Relaxed surfaces of Zr3C2Pb (P63/mmc)

Miller indices refer to the conventional cell with roughly a = 3.4 Å, c = 20.0 Å. A slab's termination, or an adsorbate's site, needn't be the most stable one. Unless it was free, the lattice is the bulk crystal's, which may come from another functional.

A (10-12) slab (16 C, 8 Pb and 24 Zr atoms), relaxed in r2SCAN:
48
Lattice="3.391 0 0 0 21.0588 0 0 0 28.6411" pbc="T T F"
Zr 1.696 6.769 7.706
Pb 1.696 3.886 8.192
C 0 7.602 8.764
Zr 0 1.405 9.185
C 1.696 0.091 9.684
Zr 1.696 8.583 10.199
Zr 0 19.537 10.33
Zr 0 5.917 10.387
C 1.696 17.921 10.679
Pb 1.696 13.734 11.169
Zr 0 16.537 11.206
C 0 9.745 11.321
Pb 0 3.196 11.631
C 1.696 6.827 11.632
Zr 1.696 0.618 11.947
Zr 1.696 10.714 12.412
C 0 20.257 12.478
Zr 0 7.96 12.931
Zr 1.696 18.642 12.98
Zr 1.696 5.256 13.296
C 0 17.01 13.403
Pb 0 12.958 13.977
Zr 1.696 15.619 13.951
C 1.696 9.173 14.143
C 0 6.152 14.499
Pb 1.696 2.368 14.664
Zr 0 20.765 14.69
C 1.696 19.374 15.238
Zr 0 10.07 15.345
Zr 1.696 7.365 15.711
Zr 0 17.742 15.661
Zr 0 4.611 16.229
C 1.696 16.127 16.163
Zr 0 14.708 16.694
C 0 8.498 17.009
Pb 1.696 12.129 17.01
C 1.696 5.58 17.32
Zr 1.696 19.847 17.435
Pb 0 1.591 17.473
C 0 18.463 17.962
Zr 1.696 9.408 18.254
Zr 1.696 16.847 18.311
Zr 0 6.742 18.442
C 0 15.234 18.957
Zr 1.696 13.92 19.456
C 1.696 7.724 19.878
Pb 0 11.439 20.449
Zr 0 8.556 20.935

A (0001) slab (4 C, 2 Pb and 6 Zr atoms), relaxed in r2SCAN with the first 5 atoms held:
12
Lattice="3.391 0 0 -1.6955 2.9367 0 0 0 32.7137" pbc="T T F"
Zr 0 0 12.556
C 1.696 0.979 13.958
Zr 0 1.958 15.102
Pb 0 0 17.612
Zr 0 1.958 20.121
Pb 0 0 7.284
Zr 1.696 0.979 9.996
C 0 1.958 11.15
C 1.696 0.979 21.26
Zr 0 0 22.658
C 0 1.958 24.097
Zr 1.696 0.979 25.198

A (10-10) slab (16 C, 8 Pb and 24 Zr atoms), relaxed in r2SCAN with the first 24 atoms held:
48
Lattice="3.391 0 0 0 20.2231 0 0 0 29.6835" pbc="T T F"
C 1.696 1.403 12.394
C 1.696 8.709 12.394
Zr 1.696 12.658 12.394
Zr 1.696 17.677 12.394
Zr 0 0 13.373
Pb 0 5.056 13.373
Zr 0 10.112 13.373
Pb 0 15.167 13.373
Zr 1.696 2.546 14.352
Zr 1.696 7.565 14.352
C 1.696 11.514 14.352
C 1.696 18.821 14.352
C 0 1.403 15.331
C 0 8.709 15.331
Zr 0 12.658 15.331
Zr 0 17.677 15.331
Zr 1.696 0 16.31
Pb 1.696 5.056 16.31
Zr 1.696 10.112 16.31
Pb 1.696 15.167 16.31
Zr 0 2.546 17.289
Zr 0 7.565 17.289
C 0 11.514 17.289
C 0 18.821 17.289
Pb 0 5.056 7.382
Zr 1.696 2.551 8.644
Zr 1.696 7.56 8.644
C 0 1.387 9.455
C 0 8.725 9.455
Pb 1.696 5.056 10.356
Zr 1.696 0.049 10.581
Zr 1.696 10.062 10.581
C 0 11.512 11.445
C 0 18.823 11.445
Zr 0 2.593 11.462
Zr 0 7.519 11.462
C 1.696 1.4 18.238
C 1.696 8.711 18.238
Zr 1.696 12.704 18.222
Zr 1.696 17.631 18.222
Zr 0 10.161 19.102
Zr 0 20.174 19.102
Pb 0 15.167 19.328
C 1.696 11.498 20.228
C 1.696 18.837 20.228
Zr 0 12.663 21.04
Zr 0 17.672 21.04
Pb 1.696 15.167 22.301

A (1 0 -1 15) slab (36 C, 18 Pb and 54 Zr atoms), relaxed in r2SCAN with the first 64 atoms held:
108
Lattice="3.391 0 0 1.6955 48.4708 0 0 0 30.3157" pbc="T T F"
C 3.391 25.645 11.841
Zr 3.391 4.219 12.095
C 1.696 31.263 12.348
Zr 3.391 21.609 12.435
Pb 1.696 39.905 12.401
C 3.391 6.583 12.553
Zr 3.391 45.4 12.64
Zr 1.696 27.12 12.707
Zr 3.391 8.84 12.775
C 3.391 47.656 12.862
Pb 1.696 14.335 13.014
Zr 3.391 32.63 12.979
C 1.696 22.976 13.066
Zr 1.696 1.55 13.32
C 3.391 28.595 13.574
Pb 3.391 37.236 13.626
Zr 1.696 18.94 13.661
C 1.696 3.914 13.778
Zr 3.391 24.451 13.933
Zr 1.696 42.731 13.865
Zr 1.696 6.171 14
C 1.696 44.987 14.087
Pb 3.391 11.666 14.239
Zr 1.696 29.961 14.205
C 3.391 20.307 14.292
Zr 1.696 47.352 14.545
C 1.696 25.926 14.799
Zr 3.391 16.271 14.886
Pb 1.696 34.567 14.852
C 3.391 1.245 15.003
Zr 3.391 40.062 15.09
Zr 3.391 3.502 15.226
Zr 1.696 21.782 15.158
C 3.391 42.319 15.313
Zr 3.391 27.292 15.43
Pb 1.696 8.997 15.464
C 1.696 17.638 15.517
Zr 3.391 44.683 15.77
C 3.391 23.257 16.024
Zr 1.696 13.603 16.111
Pb 3.391 31.898 16.077
C 3.391 47.047 16.228
Zr 1.696 37.393 16.315
Zr 3.391 19.113 16.383
Zr 1.696 0.833 16.451
C 1.696 39.65 16.538
Pb 3.391 6.328 16.689
C 3.391 14.969 16.742
Zr 1.696 24.624 16.655
Zr 1.696 42.014 16.996
C 1.696 20.588 17.249
Zr 3.391 10.934 17.336
Pb 1.696 29.229 17.302
Zr 3.391 34.724 17.541
C 1.696 44.378 17.454
Zr 1.696 16.444 17.608
Zr 1.696 46.635 17.676
C 3.391 36.981 17.763
Pb 1.696 3.659 17.915
Zr 3.391 21.955 17.88
C 1.696 12.301 17.967
Zr 3.391 39.345 18.221
C 3.391 17.919 18.475
Zr 1.696 8.265 18.562
Pb 3.391 2.135 7.285
Zr 1.696 7.344 7.815
Pb 3.391 47.938 8.471
Zr 3.391 4.83 8.966
C 3.391 7.116 9.143
Zr 3.391 9.469 9.732
Pb 1.696 45.184 9.761
Zr 3.391 26.98 10.04
C 3.391 11.532 10.139
Zr 1.696 2.23 10.191
C 1.696 4.474 10.422
C 1.696 28.288 10.628
Zr 1.696 6.829 10.88
Pb 3.391 42.48 10.91
Zr 1.696 24.291 11.238
C 1.696 9.225 11.313
Zr 1.696 11.648 11.34
Zr 1.696 48.051 11.408
C 3.391 1.836 11.643
Zr 3.391 29.713 11.586
C 3.391 41.743 18.663
Zr 3.391 13.776 18.831
C 1.696 34.689 18.766
Zr 3.391 43.988 18.908
Zr 1.696 19.284 19.075
C 3.391 9.655 19.212
Pb 3.391 1.04 19.372
Zr 1.696 36.71 19.359
Zr 3.391 5.767 19.717
C 1.696 15.273 19.733
C 1.696 39.072 19.946
Zr 1.696 11.128 20.021
Zr 1.696 41.353 20.125
Zr 3.391 16.629 20.309
C 1.696 6.969 20.488
Pb 3.391 46.824 20.556
C 3.391 12.613 20.941
Zr 3.391 8.543 21.182
Zr 3.391 38.809 21.314
Zr 1.696 13.955 21.545
Pb 1.696 44.09 21.876
C 1.696 9.978 22.133
Zr 3.391 11.272 22.724
Pb 3.391 41.35 22.991

A (20-23) slab (32 C, 16 Pb and 48 Zr atoms), relaxed in r2SCAN with the first 55 atoms held:
96
Lattice="3.391 0 0 1.6955 41.3947 0 0 0 30.0086" pbc="T T F"
Pb 3.391 24.7 11.804
Zr 3.391 6.559 11.86
Zr 3.391 16.855 12.099
Zr 1.696 22.039 12.226
Zr 1.696 40.145 12.163
Pb 1.696 14.195 12.521
Zr 1.696 32.336 12.466
C 3.391 10.417 12.7
C 3.391 38.566 12.821
C 3.391 20.714 12.94
Zr 3.391 29.64 12.88
C 1.696 7.468 13.06
Pb 3.391 3.69 13.239
Zr 1.696 26.943 13.295
Zr 1.696 37.24 13.534
Zr 1.696 19.135 13.598
Zr 1.696 1.03 13.661
Zr 1.696 11.326 13.9
Pb 3.391 34.58 13.956
C 1.696 30.802 14.135
Zr 3.391 8.63 14.315
C 3.391 17.556 14.255
C 1.696 41.098 14.374
C 3.391 27.853 14.495
Zr 1.696 5.934 14.729
Pb 1.696 24.075 14.674
Zr 1.696 16.23 14.969
Zr 3.391 39.52 15.032
Zr 3.391 21.414 15.096
Zr 3.391 31.711 15.335
Pb 3.391 13.57 15.391
C 1.696 9.792 15.57
Zr 1.696 29.015 15.75
C 1.696 37.941 15.69
C 1.696 20.089 15.809
C 3.391 6.843 15.929
Pb 1.696 3.065 16.108
Zr 3.391 26.318 16.164
Zr 3.391 36.615 16.403
Zr 3.391 0.405 16.531
Zr 3.391 18.51 16.467
Zr 3.391 10.701 16.77
Pb 1.696 33.955 16.826
C 3.391 30.177 17.005
C 1.696 16.931 17.125
Zr 1.696 8.005 17.184
C 3.391 40.473 17.244
C 1.696 27.228 17.364
Pb 3.391 23.45 17.543
Zr 3.391 5.309 17.599
Zr 3.391 15.605 17.838
Zr 1.696 38.895 17.902
Zr 1.696 20.789 17.965
Zr 1.696 31.086 18.204
Pb 1.696 12.945 18.26
Pb 3.391 4.987 7.386
Zr 1.696 28.159 7.82
Zr 1.696 2.274 8.094
Pb 1.696 25.226 8.495
C 3.391 0.967 8.635
C 3.391 29.111 8.779
Zr 1.696 7.179 9.132
Zr 3.391 40.805 9.445
Zr 3.391 22.626 9.483
C 1.696 21.326 10.023
C 1.696 39.218 9.973
C 3.391 8.144 10.17
Zr 1.696 30.188 10.179
Pb 1.696 4.356 10.297
Zr 3.391 27.476 10.448
Zr 3.391 37.896 10.658
Zr 3.391 1.693 10.856
Zr 3.391 19.757 10.868
Pb 1.696 35.153 10.957
C 3.391 31.37 11.314
C 1.696 18.182 11.404
C 1.696 0.315 11.512
Zr 1.696 9.215 11.569
C 1.696 28.471 11.639
C 3.391 9.167 18.423
Zr 3.391 28.412 18.467
C 3.391 37.33 18.65
C 3.391 19.462 18.661
C 1.696 6.226 18.764
Zr 1.696 35.993 19.148
Zr 1.696 17.887 19.196
Zr 1.696 10.16 19.614
Zr 3.391 7.454 19.891
C 1.696 29.489 19.879
C 3.391 16.317 20.041
Pb 3.391 33.374 20.126
Zr 1.696 15.018 20.582
Zr 3.391 30.435 20.841
C 1.696 8.521 21.285
Pb 3.391 12.414 21.563
Zr 3.391 9.478 22.244

A (10-11) slab (16 C, 8 Pb and 24 Zr atoms), relaxed in r2SCAN with the first 26 atoms held:
48
Lattice="3.391 0 0 1.6955 20.4353 0 0 0 29.6548" pbc="T T F"
C 1.696 0.685 11.819
Pb 1.696 14.588 11.859
C 3.391 10.832 12.303
Zr 1.696 19.591 12.586
C 1.696 7.915 12.869
Pb 3.391 4.159 13.312
Zr 1.696 11.823 13.436
C 3.391 18.063 13.353
Zr 1.696 1.535 13.921
Zr 3.391 9.163 14.039
Zr 1.696 16.79 14.157
Zr 1.696 6.502 14.642
C 3.391 0.263 14.725
Pb 3.391 14.166 14.766
C 1.696 10.41 15.209
Zr 3.391 19.169 15.492
C 3.391 7.493 15.775
Pb 1.696 3.737 16.219
Zr 3.391 11.401 16.342
C 1.696 17.641 16.259
Zr 3.391 1.113 16.827
Zr 1.696 8.741 16.945
Zr 3.391 16.368 17.064
Zr 3.391 6.08 17.548
C 3.391 20.276 17.631
Pb 1.696 13.744 17.672
Pb 3.391 5.036 7.378
Zr 1.695 2.382 8.268
C 3.391 1.118 8.905
Zr 1.695 7.324 8.988
Zr 3.391 20.063 9.825
C 3.391 8.353 9.961
Pb 1.695 4.602 10.328
C 1.696 18.517 10.466
Zr 3.392 2.003 11.07
Zr 3.391 17.252 11.248
Zr 1.696 9.534 11.265
Zr 3.39 6.878 11.771
C 3.391 9.985 18.1
Zr 1.695 18.741 18.265
C 1.696 7.076 18.646
Zr 1.696 11.058 19.219
C 3.391 17.234 19.209
Zr 3.391 8.378 19.685
Zr 1.695 15.972 19.837
C 1.695 9.54 21
Pb 3.391 13.446 21.004
Zr 3.391 10.563 21.89

A (10-13) slab (16 C, 8 Pb and 24 Zr atoms), relaxed in r2SCAN with the first 23 atoms held:
48
Lattice="3.391 0 0 1.6955 22.0589 0 0 0 28.7006" pbc="T T F"
C 3.391 8.992 11.769
C 1.696 16.863 11.995
Pb 1.696 12.732 12.331
Zr 3.391 15.424 12.436
Zr 1.696 4.199 12.885
Zr 3.391 6.924 13.004
Zr 1.696 9.65 13.124
Zr 1.696 20.484 13.572
Pb 1.696 1.116 13.677
C 3.391 19.044 14.013
C 3.391 4.857 14.239
Zr 1.696 17.367 14.35
C 1.696 7.819 14.462
C 3.391 15.691 14.688
Pb 3.391 11.559 15.023
Zr 1.696 14.251 15.128
Zr 3.391 3.026 15.577
Zr 1.696 5.751 15.696
Zr 3.391 8.477 15.816
Zr 3.391 19.311 16.265
Pb 1.696 22.002 16.37
C 1.696 17.871 16.705
C 1.696 3.684 16.931
Zr 1.696 6.497 7.739
Pb 1.696 3.479 7.807
Zr 3.391 0.717 8.327
C 3.391 21.385 8.619
C 3.391 7.238 8.867
Zr 1.696 19.74 9.136
C 3.391 18.03 9.371
Zr 1.696 16.66 9.787
Zr 3.391 5.32 10.191
Zr 1.696 8.028 10.459
Pb 3.391 2.352 10.888
Zr 3.391 21.695 10.949
C 1.696 20.214 11.334
C 1.696 6.042 11.558
Zr 3.391 18.552 11.713
Zr 3.391 16.234 16.906
C 3.391 6.63 17.134
C 1.696 14.534 17.428
Zr 3.391 13.167 17.697
Pb 1.696 10.41 18.049
Zr 3.391 4.623 18.23
Zr 1.696 7.319 18.517
C 1.696 5.37 19.82
Pb 3.391 9.135 20.766
Zr 3.391 6.077 20.957

A (1 0 -1 14) slab (32 C, 16 Pb and 48 Zr atoms), relaxed in r2SCAN with the first 52 atoms held:
96
Lattice="3.391 0 0 0 45.8183 0 0 0 29.1666" pbc="T T F"
Zr 0 16.586 11.821
Zr 1.696 22.102 11.945
Zr 0 45.011 11.945
Zr 0 27.618 12.07
C 0 1.569 12.34
C 1.696 17.969 12.415
Zr 0 3.83 12.502
Pb 1.696 9.33 12.593
Pb 0 32.239 12.593
Zr 1.696 37.738 12.685
C 0 23.599 12.772
C 1.696 40 12.847
Zr 1.696 13.951 13.117
Zr 0 19.467 13.241
Zr 1.696 42.376 13.241
Zr 1.696 24.982 13.366
C 1.696 44.752 13.636
C 0 15.334 13.711
Zr 1.696 1.195 13.798
Pb 0 6.695 13.889
Pb 1.696 29.604 13.889
Zr 0 35.103 13.981
C 1.696 20.964 14.068
C 0 37.365 14.143
Zr 0 11.316 14.413
Zr 1.696 16.832 14.538
Zr 0 39.741 14.538
Zr 0 22.347 14.662
C 0 42.116 14.932
C 1.696 12.699 15.007
Zr 0 44.378 15.094
Pb 1.696 4.059 15.186
Pb 0 26.969 15.186
Zr 1.696 32.468 15.277
C 0 18.329 15.364
C 1.696 34.73 15.439
Zr 1.696 8.681 15.709
Zr 0 14.196 15.834
Zr 1.696 37.106 15.834
Zr 1.696 19.712 15.958
C 1.696 39.481 16.228
C 0 10.064 16.303
Zr 1.696 41.743 16.39
Pb 0 1.424 16.482
Pb 1.696 24.333 16.482
Zr 0 29.833 16.573
C 1.696 15.694 16.66
C 0 32.095 16.736
Zr 0 6.045 17.005
Zr 1.696 11.561 17.13
Zr 0 34.47 17.13
Zr 0 17.077 17.254
Zr 1.696 2.132 7.584
Zr 0 45.567 8.788
C 0 2.002 8.943
Zr 0 21.909 9.274
Zr 0 4.362 9.445
C 0 6.437 9.788
C 1.696 23.233 9.841
Zr 1.696 42.976 10.113
C 1.696 45.184 10.249
Zr 1.696 19.233 10.537
Zr 1.696 1.758 10.665
Zr 0 24.676 10.752
C 1.696 4.17 11.03
Zr 1.696 6.589 10.987
C 0 20.595 11.088
Zr 0 40.363 11.411
C 1.696 26.305 11.452
C 0 42.606 11.533
C 0 36.877 17.506
C 1.696 7.457 17.623
Zr 0 39.131 17.681
C 1.696 29.835 17.8
C 0 13.063 17.956
Pb 1.696 44.655 18.018
Pb 0 21.768 18.057
Zr 1.696 3.591 18.252
Zr 1.696 31.867 18.341
Zr 0 8.958 18.393
Zr 1.696 14.454 18.554
C 1.696 34.251 18.86
C 0 4.815 18.989
Zr 1.696 36.533 18.973
C 1.696 10.442 19.241
Pb 1.696 19.044 19.267
Pb 0 42.01 19.283
Zr 1.696 6.417 19.629
Zr 0 11.856 19.827
Zr 0 34.021 20.235
C 0 7.901 20.542
Pb 1.696 39.311 20.637
Pb 0 16.291 20.684
Zr 1.696 9.228 21.081
Pb 0 36.6 21.852
Pb 1.696 13.523 21.996

A (20-21) slab (32 C, 16 Pb and 48 Zr atoms), relaxed in r2SCAN with the first 60 atoms held:
96
Lattice="3.391 0 0 1.6955 40.5528 0 0 0 30.6836" pbc="T T F"
Zr 3.391 37.659 11.831
C 3.391 11.2 11.873
Pb 1.696 25 11.893
C 1.696 1.044 12.117
Zr 1.696 30.042 12.26
C 3.391 18.488 12.402
C 1.696 8.332 12.646
Pb 1.696 35.085 12.626
Zr 3.391 22.426 12.688
Zr 1.696 12.27 12.932
Zr 1.696 40.127 12.992
Zr 3.391 27.432 13.052
Zr 1.696 17.276 13.296
C 3.391 31.37 13.337
Pb 3.391 4.617 13.358
C 1.696 21.214 13.582
Zr 3.391 9.66 13.724
C 3.391 38.658 13.867
Pb 3.391 14.702 14.09
C 1.696 28.502 14.111
Zr 1.696 2.043 14.153
Zr 1.696 32.44 14.397
Zr 1.696 7.049 14.516
Zr 3.391 19.745 14.456
C 1.696 10.988 14.802
Pb 3.391 24.787 14.822
Zr 1.696 37.446 14.76
C 3.391 0.832 15.046
Zr 3.391 29.83 15.189
C 1.696 18.275 15.331
C 3.391 8.119 15.575
Zr 1.696 22.213 15.617
Pb 3.391 34.872 15.555
Zr 3.391 12.058 15.861
Zr 3.391 39.915 15.921
Zr 1.696 27.219 15.981
Zr 3.391 17.063 16.225
Pb 1.696 4.405 16.287
C 1.696 31.158 16.266
C 3.391 21.002 16.511
Zr 1.696 9.447 16.653
C 1.696 38.445 16.796
Pb 1.696 14.49 17.019
C 3.391 28.289 17.04
Zr 3.391 1.831 17.082
Zr 3.391 32.228 17.326
Zr 3.391 6.837 17.445
Zr 1.696 19.532 17.385
C 3.391 10.775 17.731
Zr 3.391 37.233 17.689
Pb 1.696 24.575 17.751
C 1.696 0.619 17.975
Zr 1.696 29.617 18.118
C 3.391 18.062 18.26
C 1.696 7.906 18.504
Zr 3.391 22.001 18.546
Pb 1.696 34.66 18.484
Zr 1.696 11.845 18.79
Zr 1.696 39.702 18.85
Zr 3.391 27.007 18.91
Pb 3.391 5.05 7.379
Zr 1.695 2.463 8.459
Zr 1.696 7.456 8.819
Pb 3.391 25.204 8.887
C 3.391 1.247 9.183
C 3.391 8.555 9.713
Zr 1.696 22.628 9.916
Zr 3.391 40.379 10.213
Pb 1.696 4.837 10.348
Zr 1.695 27.605 10.263
C 3.391 21.395 10.62
Zr 1.696 9.817 10.931
C 1.695 38.878 10.962
C 3.391 28.762 11.117
Zr 3.391 2.3 11.273
Zr 3.392 7.215 11.629
Zr 1.696 19.975 11.659
Zr 1.696 16.805 19.104
C 3.391 30.941 19.18
C 1.696 20.787 19.411
Zr 3.391 9.269 19.454
C 3.391 38.258 19.806
C 1.695 28.078 19.934
Pb 3.391 14.253 20.031
Zr 3.391 19.278 20.167
Zr 1.695 32.09 20.218
Zr 1.696 37.01 20.497
C 1.696 10.517 20.692
Zr 3.391 29.45 20.873
C 1.696 17.86 21.192
Zr 3.391 11.624 21.578
Pb 3.391 34.59 21.842
Zr 3.391 16.637 21.913
C 1.696 30.707 22.103
Zr 3.391 31.784 22.923
Pb 1.696 14.047 22.997

A (10-16) slab (20 C, 10 Pb and 30 Zr atoms), relaxed in r2SCAN:
60
Lattice="3.391 0 0 0 26.8225 0 0 0 26.0708" pbc="T T F"
Pb 0 3.83 7.243
Zr 0 6.8 7.756
C 1.696 11.547 8.12
Zr 0 19.868 8.505
Zr 1.696 9.509 8.645
C 1.696 21.286 8.561
Zr 0 22.972 8.904
C 1.696 24.661 8.919
C 1.696 7.125 9.121
Zr 0 12.168 9.149
Zr 0 26.062 9.073
Pb 0 15.429 9.366
Pb 1.696 1.913 9.472
Zr 1.696 4.987 9.897
C 0 9.94 10.178
Zr 1.696 17.871 10.581
C 0 19.383 10.657
Zr 0 7.581 10.812
Zr 1.696 21.065 10.95
C 0 22.733 11.148
Zr 1.696 24.263 11.245
C 0 5.235 11.395
Pb 1.696 13.451 11.648
Zr 1.696 10.204 11.665
Pb 0 26.805 12.029
Zr 0 3.098 12.13
C 1.696 8.065 12.459
Zr 0 15.909 12.707
C 1.696 17.423 12.757
Zr 1.696 5.695 13.035
Zr 0 19.106 13.035
C 1.696 20.789 13.314
Zr 0 22.302 13.363
C 1.696 3.324 13.611
Zr 0 8.291 13.94
Pb 0 11.407 14.042
Zr 1.696 1.185 14.406
Pb 1.696 24.761 14.422
C 0 6.154 14.676
Zr 1.696 13.949 14.826
C 0 15.479 14.923
Zr 1.696 17.147 15.121
Zr 0 3.808 15.259
C 0 18.829 15.414
Zr 1.696 20.341 15.49
C 0 1.449 15.893
Zr 1.696 6.403 16.174
Pb 1.696 9.476 16.599
Pb 0 22.782 16.705
C 1.696 4.265 16.95
Zr 0 26.044 16.922
Zr 0 12.149 16.997
C 1.696 13.551 17.152
Zr 0 15.24 17.167
Zr 1.696 1.88 17.426
C 1.696 16.926 17.51
Zr 0 18.344 17.566
C 1.696 26.665 17.951
Zr 0 4.589 18.315
Pb 0 7.559 18.828

A (1 0 -1 13) slab (32 C, 16 Pb and 48 Zr atoms), relaxed in r2SCAN with the first 57 atoms held:
96
Lattice="3.391 0 0 1.6955 43.2026 0 0 0 30.1949" pbc="T T F"
C 1.696 18.325 11.947
Zr 1.696 42.746 12.041
C 3.391 23.963 12.135
C 3.391 1.93 12.364
Pb 1.696 9.695 12.385
Zr 3.391 4.195 12.458
Zr 3.391 19.847 12.729
Zr 1.696 25.364 12.688
Zr 1.696 14.33 12.77
Zr 3.391 35.499 12.999
Pb 1.696 29.999 13.072
C 3.391 37.764 13.093
C 3.391 15.73 13.322
Zr 3.391 40.151 13.416
C 1.696 21.368 13.51
C 3.391 42.537 13.739
Zr 1.696 1.6 13.833
Pb 3.391 7.1 13.76
Zr 3.391 11.735 14.144
Zr 1.696 17.252 14.103
Zr 3.391 22.769 14.062
Pb 3.391 27.404 14.447
Zr 1.696 32.903 14.373
C 1.696 35.169 14.468
C 1.696 13.135 14.697
Zr 1.696 37.555 14.791
C 3.391 18.773 14.884
Pb 1.696 4.505 15.134
C 1.696 39.942 15.114
Zr 1.696 42.208 15.208
Zr 1.696 20.174 15.437
Zr 1.696 9.14 15.519
Zr 3.391 14.657 15.478
Zr 3.391 30.308 15.748
Pb 1.696 24.809 15.822
C 3.391 32.574 15.842
C 3.391 10.54 16.071
Zr 3.391 34.96 16.165
C 1.696 16.178 16.259
Pb 3.391 1.91 16.509
C 3.391 37.347 16.488
Zr 3.391 39.612 16.582
Zr 3.391 17.579 16.812
Zr 3.391 6.544 16.894
Zr 1.696 12.062 16.853
Zr 1.696 27.713 17.123
Pb 3.391 22.213 17.196
C 1.696 29.979 17.217
C 1.696 7.945 17.446
Zr 1.696 32.365 17.54
C 3.391 13.583 17.634
C 1.696 34.752 17.863
Pb 3.391 42.517 17.884
Zr 1.696 37.017 17.957
Zr 3.391 9.466 18.227
Zr 1.696 14.984 18.186
Zr 1.696 3.949 18.268
Zr 1.696 2.352 7.594
Zr 0 0.007 8.871
C 3.391 2.262 8.958
Zr 3.391 4.634 9.388
C 3.391 6.72 9.668
Zr 1.696 19.559 10.071
Zr 3.391 40.657 10.271
C 3.391 42.87 10.342
C 3.391 20.9 10.589
Zr 1.696 2.072 10.685
Zr 1.696 6.909 10.86
C 1.696 4.492 10.977
Zr 3.391 16.944 11.407
Zr 1.696 22.373 11.46
Zr 1.696 38.085 11.645
C 1.696 40.328 11.701
C 3.391 27.747 18.347
C 3.391 5.379 18.843
Pb 1.696 19.698 18.842
Zr 3.391 29.794 18.83
C 1.696 10.99 19.002
C 3.391 32.186 19.279
Zr 3.391 34.465 19.33
Pb 1.696 39.988 19.499
Zr 3.391 1.534 19.581
Zr 1.696 6.902 19.563
Zr 3.391 12.4 19.563
Pb 3.391 17.012 20.135
C 1.696 2.778 20.284
C 3.391 8.412 20.372
Zr 1.696 31.993 20.66
Zr 3.391 4.396 20.878
Zr 1.696 9.842 20.915
Pb 3.391 37.3 20.889
Pb 1.696 14.299 21.634
C 1.696 5.903 21.743
Zr 3.391 7.246 22.243
Pb 1.696 34.641 22.194
Pb 3.391 11.585 23.023
